Relaxed structures from a DFT study of Mg at the Σ5 (210)[001] symmetric tilt grain boundary in fcc Ir

They can include metastable forms and reference structures, such as a clean host or a free molecule. Learned potentials proposed many of the starting structures, and made any amorphous part.

A slab (Ir149Mg), relaxed in r2SCAN with the first 25 atoms held:
150
Lattice="9.6125 4.2988 0 0 8.5976 0 0 0 38" pbc="T T F"
Ir 3.841 2.992 17.566
Ir 1.919 7.29 17.566
Ir 5.764 7.291 17.566
Ir 9.609 7.291 17.566
Ir 7.686 11.589 17.566
Ir 1.919 4.738 18.228
Ir 5.764 4.738 18.228
Ir 9.609 4.738 18.228
Ir 3.841 9.037 18.228
Ir 7.686 9.037 18.228
Ir 1.919 2.225 19.44
Ir 3.841 6.523 19.44
Ir 7.686 6.523 19.44
Ir 5.764 10.822 19.44
Ir 9.609 10.822 19.44
Ir 1.919 4.814 20.633
Ir 5.764 4.814 20.633
Ir 9.609 4.814 20.633
Ir 3.841 9.113 20.633
Ir 7.686 9.113 20.633
Ir 3.841 3.043 21.301
Ir 1.919 7.341 21.301
Ir 5.764 7.341 21.301
Ir 9.609 7.341 21.301
Ir 7.686 11.64 21.301
Mg 3.842 2.075 6.223
Ir 0.016 2.099 6.513
Ir 1.902 6.408 6.505
Ir 5.788 6.406 6.504
Ir 7.674 10.696 6.513
Ir 0 8.127 7.24
Ir 7.687 8.126 7.24
Ir 1.872 3.84 7.253
Ir 5.816 3.84 7.254
Ir 3.844 8.06 7.295
Ir 1.95 1.234 7.981
Ir 3.845 5.475 7.95
Ir 7.698 5.538 8.003
Ir 5.736 9.832 7.979
Ir 9.602 9.836 8.003
Ir 3.843 3.002 8.903
Ir 1.911 7.307 8.934
Ir 5.777 7.307 8.934
Ir 9.601 7.293 8.926
Ir 7.7 11.592 8.925
Ir 1.928 4.719 9.802
Ir 5.759 4.719 9.803
Ir 9.61 4.722 9.812
Ir 3.844 9.037 9.781
Ir 7.689 9.021 9.812
Ir 1.926 2.124 10.6
Ir 3.843 6.419 10.601
Ir 7.693 6.423 10.625
Ir 5.76 10.722 10.6
Ir 9.606 10.723 10.625
Ir 3.842 3.85 11.503
Ir 7.69 3.847 11.481
Ir 1.922 8.144 11.49
Ir 5.763 8.144 11.489
Ir 9.608 8.146 11.481
Ir 1.915 5.56 12.368
Ir 5.769 5.561 12.368
Ir 9.611 5.561 12.375
Ir 3.842 9.862 12.37
Ir 7.686 9.86 12.374
Ir 1.916 2.973 13.168
Ir 5.769 2.972 13.167
Ir 3.843 7.273 13.167
Ir 7.688 7.272 13.175
Ir 9.61 11.571 13.175
Ir 3.842 4.69 14.066
Ir 7.686 4.697 14.086
Ir 1.919 8.998 14.085
Ir 5.765 8.999 14.084
Ir 9.611 8.996 14.086
Ir 3.842 2.115 14.946
Ir 1.92 6.417 14.941
Ir 5.764 6.417 14.941
Ir 9.609 6.417 14.942
Ir 7.688 10.715 14.942
Ir 1.921 3.82 15.751
Ir 5.763 3.82 15.751
Ir 3.842 8.114 15.751
Ir 7.687 8.117 15.752
Ir 9.61 12.416 15.753
Ir 3.841 5.566 16.646
Ir 1.919 1.272 16.657
Ir 7.686 5.569 16.657
Ir 5.763 9.87 16.657
Ir 9.609 9.868 16.656
Ir 1.919 1.323 22.217
Ir 3.841 5.622 22.216
Ir 7.686 5.621 22.217
Ir 5.763 9.92 22.217
Ir 9.608 9.92 22.217
Ir 1.92 3.885 23.098
Ir 5.765 3.884 23.098
Ir 3.842 8.183 23.098
Ir 7.687 8.183 23.097
Ir 9.61 12.482 23.097
Ir 3.841 2.182 23.914
Ir 1.919 6.48 23.914
Ir 5.764 6.48 23.914
Ir 9.608 6.48 23.914
Ir 7.686 10.779 23.914
Ir 3.842 4.752 24.797
Ir 7.687 4.752 24.798
Ir 1.92 9.051 24.798
Ir 5.765 9.051 24.798
Ir 9.61 9.051 24.798
Ir 1.919 3.038 25.672
Ir 5.764 3.038 25.672
Ir 3.841 7.336 25.672
Ir 7.686 7.337 25.672
Ir 9.609 11.635 25.672
Ir 1.92 5.629 26.498
Ir 5.765 5.63 26.498
Ir 9.61 5.63 26.498
Ir 3.842 9.928 26.498
Ir 7.687 9.928 26.498
Ir 3.842 3.906 27.381
Ir 7.687 3.906 27.381
Ir 1.92 8.205 27.381
Ir 5.764 8.205 27.381
Ir 9.609 8.205 27.381
Ir 1.921 2.207 28.215
Ir 3.843 6.505 28.215
Ir 7.688 6.505 28.215
Ir 5.766 10.804 28.215
Ir 9.611 10.804 28.215
Ir 1.919 4.79 29.068
Ir 5.764 4.79 29.068
Ir 9.609 4.79 29.068
Ir 3.842 9.089 29.068
Ir 7.687 9.089 29.068
Ir -0.001 3.008 30.011
Ir 3.844 3.008 30.011
Ir 1.922 7.306 30.01
Ir 5.767 7.306 30.011
Ir 7.689 11.605 30.011
Ir 1.921 1.306 30.763
Ir 3.843 5.605 30.763
Ir 7.688 5.605 30.763
Ir 5.766 9.903 30.763
Ir 9.611 9.904 30.763
Ir 1.922 3.89 31.499
Ir 5.767 3.89 31.499
Ir 0 8.189 31.499
Ir 3.845 8.189 31.499
Ir 7.69 8.189 31.499

A slab (Ir149Mg), relaxed in r2SCAN with the first 25 atoms held:
150
Lattice="9.6125 4.2988 0 0 8.5976 0 0 0 38" pbc="T T F"
Ir 3.841 2.992 17.566
Ir 1.919 7.29 17.566
Ir 5.764 7.291 17.566
Ir 9.609 7.291 17.566
Ir 7.686 11.589 17.566
Ir 1.919 4.738 18.228
Ir 5.764 4.738 18.228
Ir 9.609 4.738 18.228
Ir 3.841 9.037 18.228
Ir 7.686 9.037 18.228
Ir 1.919 2.225 19.44
Ir 3.841 6.523 19.44
Ir 7.686 6.523 19.44
Ir 5.764 10.822 19.44
Ir 9.609 10.822 19.44
Ir 1.919 4.814 20.633
Ir 5.764 4.814 20.633
Ir 9.609 4.814 20.633
Ir 3.841 9.113 20.633
Ir 7.686 9.113 20.633
Ir 3.841 3.043 21.301
Ir 1.919 7.341 21.301
Ir 5.764 7.341 21.301
Ir 9.609 7.341 21.301
Ir 7.686 11.64 21.301
Ir 0.023 2.103 6.527
Ir 1.907 6.414 6.511
Ir 5.781 6.413 6.51
Ir 7.665 10.7 6.527
Ir 0.011 8.134 7.243
Ir 7.674 8.134 7.243
Ir 1.868 3.836 7.277
Ir 5.818 3.834 7.278
Ir 3.844 8.069 7.302
Ir 1.969 1.253 7.985
Ir 3.844 5.48 7.959
Ir 7.691 5.532 7.996
Ir 9.607 9.83 7.995
Ir 5.715 9.85 7.983
Ir 3.842 2.995 8.867
Ir 1.919 7.309 8.935
Ir 5.767 7.309 8.935
Ir 9.59 7.297 8.931
Ir 7.708 11.595 8.93
Ir 0.004 0.429 9.806
Ir 1.927 4.724 9.805
Ir 5.757 4.724 9.805
Ir 3.842 9.045 9.779
Ir 7.681 9.028 9.807
Ir 1.927 2.129 10.599
Ir 3.842 6.423 10.614
Ir 7.691 6.428 10.621
Ir 5.758 10.727 10.598
Ir 9.606 10.727 10.621
Ir 3.842 3.848 11.496
Ir 7.696 3.853 11.482
Ir 1.922 8.146 11.49
Ir 5.762 8.146 11.489
Ir 9.601 8.152 11.481
Ir 1.914 5.56 12.363
Ir 5.768 5.56 12.363
Ir 9.611 5.566 12.374
Ir 3.841 9.865 12.366
Ir 7.684 9.864 12.374
Ir 1.914 2.975 13.165
Ir 5.769 2.974 13.164
Ir 3.842 7.277 13.171
Ir 7.684 7.274 13.175
Ir 9.611 11.573 13.175
Ir 3.842 4.692 14.065
Ir 7.686 4.699 14.085
Ir 1.919 9.001 14.084
Ir 5.764 9.001 14.084
Ir 9.61 8.998 14.085
Ir 3.842 2.117 14.945
Ir 1.919 6.418 14.941
Ir 5.765 6.418 14.942
Ir 9.609 6.418 14.94
Ir 7.687 10.717 14.941
Ir 1.921 3.822 15.749
Ir 5.762 3.822 15.749
Ir 3.842 8.115 15.75
Ir 7.686 8.118 15.752
Ir 9.611 12.417 15.752
Ir 3.841 5.567 16.645
Ir 1.919 1.274 16.657
Ir 7.686 5.57 16.656
Ir 5.763 9.872 16.657
Ir 9.608 9.869 16.656
Ir 1.918 1.322 22.217
Ir 3.841 5.624 22.213
Ir 7.686 5.622 22.217
Ir 5.763 9.919 22.217
Ir 9.609 9.921 22.217
Ir 1.921 3.884 23.097
Ir 5.764 3.884 23.097
Ir 3.842 8.186 23.096
Ir 7.687 8.183 23.098
Ir 9.609 12.482 23.098
Ir 3.841 2.181 23.915
Ir 1.921 6.48 23.918
Ir 5.761 6.48 23.918
Ir 9.608 6.481 23.914
Ir 7.687 10.779 23.914
Ir 3.842 4.753 24.797
Ir 7.686 4.752 24.797
Ir 1.919 9.052 24.799
Ir 5.766 9.052 24.799
Ir 9.611 9.051 24.797
Ir 1.918 3.037 25.667
Ir 5.765 3.037 25.667
Ir 3.841 7.339 25.672
Ir 7.689 7.337 25.674
Ir 9.606 11.636 25.674
Ir 1.922 5.635 26.493
Ir 5.762 5.635 26.494
Ir 9.608 5.628 26.5
Ir 3.842 9.928 26.499
Ir 7.688 9.927 26.5
Ir 0.003 3.907 27.38
Ir 3.842 3.911 27.37
Ir 7.681 3.907 27.38
Ir 1.918 8.209 27.384
Ir 5.766 8.209 27.384
Ir 1.92 2.206 28.218
Ir 3.843 6.505 28.227
Ir 7.69 6.507 28.214
Ir 5.766 10.804 28.218
Ir 9.609 10.806 28.214
Ir 1.918 4.794 29.062
Ir 5.766 4.794 29.062
Ir 9.601 4.79 29.067
Ir 3.842 9.084 29.071
Ir 7.694 9.089 29.067
Ir 0.009 3.016 30.015
Ir 3.844 3.033 29.954
Ir 1.914 7.31 30.017
Ir 5.773 7.311 30.018
Ir 7.679 11.614 30.016
Ir 1.908 1.3 30.779
Ir 3.843 5.612 30.764
Ir 7.688 5.606 30.767
Ir 5.779 9.898 30.779
Ir 9.611 9.905 30.767
Ir 1.938 3.893 31.522
Ir 5.751 3.894 31.522
Ir 3.843 8.164 31.51
Ir 7.704 8.18 31.503
Ir 9.597 12.479 31.504
Mg 3.844 2.096 32.573
